Crystal record: Y4As2Se3 (P-6m2)

The formula and the starting structure were drawn at random, so another structure may well be more stable.

How was it computed?
The geometry is from PBEsol (GPAW, 500 eV cutoff) under symmetry constraints. Values from the machine-learned potential PET-MAD-S 1.6+D3(BJ), r2SCAN (GPAW) and LDA (VASP) follow a separate relaxation.

Computing times, on virtual CPUs of a shared server
Method | k-points | One run
PBEsol (GPAW) | 4×4×7 | 2.8 min on 2 CPUs
LDA (VASP) | 4×4×7 | not given
r2SCAN (GPAW) | 4×4×7 | 5.5 min on 4 CPUs
PET-MAD-S 1.6+D3(BJ) | n/a | under 1 s on 1 CPU
One run is the wall time to compute the 9-atom cell from scratch, at fixed geometry with those k-points, plus any analysis of its bands, orbitals and charges, which differs between methods.

Where are the atoms?
The crystal is hexagonal (P-6m2). Its primitive cell in extended XYZ format, in Å:
9
Lattice="8.4627 0 0 -4.2314 7.3289 0 0 0 3.8616" pbc="T T T"
As 0 0 0
As 4.231 2.443 0
Se -1.7 5.868 1.931
Se 1.7 5.868 1.931
Se 0 2.922 1.931
Y 4.231 4.92 1.931
Y 0 4.886 0
Y 2.086 1.204 1.931
Y 6.377 1.204 1.931

What does the calculation predict?
Property | PBEsol | PET-MAD-S 1.6+D3(BJ) | r2SCAN | LDA
Formation energy (eV/atom) | −1.439 | −1.696 | n/a | −1.446
Volume per atom (Å³) | 26.61 | 27.59 | 27.71 | 26.03
Bulk modulus (GPa) | 61 | 64 | 60 | n/a
Shear modulus (GPa) | 23 | 27 | 25 | n/a
Debye temperature from elasticity (K) | 238 | 256 | 247 | n/a
Highest TO phonon at Γ (cm⁻¹) | 247 | 246 | 243 | n/a

It has no band gap in PBEsol.

What is known of its stability?
At 0 K, PBEsol finds a vibration that is very soft or unstable, though r2SCAN finds no imaginary vibration at the zone centre.